Relaxed surfaces of SeO2 (P21)

Miller indices refer to the conventional cell with roughly a = 5.0 Å, b = 4.3 Å, c = 4.4 Å, beta = 114.2°. A slab's termination, or an adsorbate's site, needn't be the most stable one. Unless it was free, the lattice is the bulk crystal's, which may come from another functional.

A (10-1) slab (16 O and 8 Se atoms), relaxed in r2SCAN+rVV10:
24
Lattice="4.3361 0 0 0 5.3116 0 0 0 27.5677" pbc="T T F"
O 3.1 1.988 6.924
Se 0.808 4.155 7.68
O 3.442 4.733 7.702
O 1.268 0.528 8.253
Se 2.985 1.127 8.272
O 0.944 3.254 9.006
O 3.078 5.132 10.809
O 3.433 2.555 11.547
Se 0.806 1.964 11.562
O 1.264 3.651 12.146
Se 2.975 4.237 12.143
O 0.906 1.079 12.902
O 3.074 2.919 14.665
O 3.432 0.346 15.422
Se 0.807 5.072 15.425
O 1.265 1.443 16.021
Se 2.975 2.034 16.006
O 0.91 4.177 16.759
O 3.112 0.744 18.561
Se 0.817 2.871 19.295
O 3.436 3.47 19.315
O 1.274 4.577 19.865
Se 2.976 5.154 19.888
O 0.932 2.01 20.643

A (100) slab (16 O and 8 Se atoms), relaxed in r2SCAN+rVV10:
24
Lattice="4.3361 0 0 0 4.4442 0 0 0 30.2026" pbc="T T F"
O 3.062 0.754 6.864
Se 2.995 2.344 7.038
O 1.278 2.655 7.527
O 3.446 2.643 8.798
Se 0.824 2.962 9.287
O 0.908 0.12 9.408
O 3.079 3.365 11.55
Se 2.982 0.523 11.662
O 1.271 0.828 12.165
O 3.439 0.847 13.418
Se 0.814 1.151 13.922
O 0.913 2.753 14.032
O 3.081 1.556 16.171
Se 2.982 3.159 16.281
O 1.271 3.463 16.784
O 3.439 3.482 18.037
Se 0.814 3.786 18.54
O 0.911 0.944 18.652
O 3.076 4.19 20.795
Se 2.992 1.348 20.916
O 1.278 1.666 21.405
O 3.446 1.654 22.676
Se 0.827 1.965 23.164
O 0.894 3.555 23.339

A (20-1) slab (20 O and 10 Se atoms), relaxed in r2SCAN+rVV10:
30
Lattice="4.3361 0 0 0 8.4513 0 0 0 25.1474" pbc="T T F"
Se 0.787 7.554 6.978
O 3.412 8.082 7.196
O 3.022 2.249 7.666
O 0.87 6.12 7.675
O 1.233 0.314 8.272
Se 2.951 0.884 8.5
Se 0.841 3.857 9.34
O 3.467 4.355 9.635
O 0.949 2.442 10.107
O 3.116 7 10.124
O 1.301 5.075 10.648
Se 3.01 5.598 10.912
Se 0.83 0.123 11.796
O 3.455 0.65 12.055
O 3.101 3.282 12.571
O 0.933 7.172 12.577
O 1.287 1.353 13.092
Se 2.998 1.879 13.351
Se 0.842 4.856 14.236
O 3.469 5.379 14.499
O 0.948 3.454 15.023
O 3.117 8.012 15.041
O 1.299 6.099 15.512
Se 3.009 6.597 15.807
Se 0.783 1.119 16.647
O 3.401 1.689 16.875
O 3.038 4.334 17.472
O 0.854 8.205 17.481
O 1.244 2.372 17.952
Se 2.955 2.9 18.17

A (10-2) slab (24 O and 12 Se atoms), relaxed in r2SCAN+rVV10:
36
Lattice="4.3361 0 0 0 9.2565 0 0 0 28.5608" pbc="T T F"
O 3.016 5.733 6.88
Se 2.991 5.587 8.462
O 3.444 3.807 8.753
Se 0.821 3.303 8.93
O 1.273 5.083 8.852
O 3.044 0.93 9.139
O 0.949 2.952 10.497
Se 2.953 0.764 10.729
O 3.415 8.229 10.949
O 1.238 0.216 11.017
Se 0.785 7.707 11.192
O 3.122 5.44 11.366
O 0.913 7.431 12.771
Se 3.011 5.174 12.949
O 3.467 3.394 13.109
O 1.297 4.639 13.185
Se 0.839 2.865 13.372
O 3.107 0.597 13.6
O 0.939 2.628 14.961
Se 3.007 0.36 15.189
O 3.466 7.842 15.375
O 1.299 9.088 15.452
Se 0.842 7.308 15.611
O 3.081 5.051 15.789
O 0.954 7.042 17.194
Se 2.953 4.775 17.369
O 3.406 3.01 17.543
O 1.247 4.253 17.611
Se 0.785 2.461 17.832
O 3.117 0.273 18.064
O 0.876 2.295 19.422
Se 2.989 9.178 19.631
O 3.441 7.399 19.709
O 1.276 8.674 19.808
Se 0.823 6.894 20.099
O 0.848 6.749 21.681
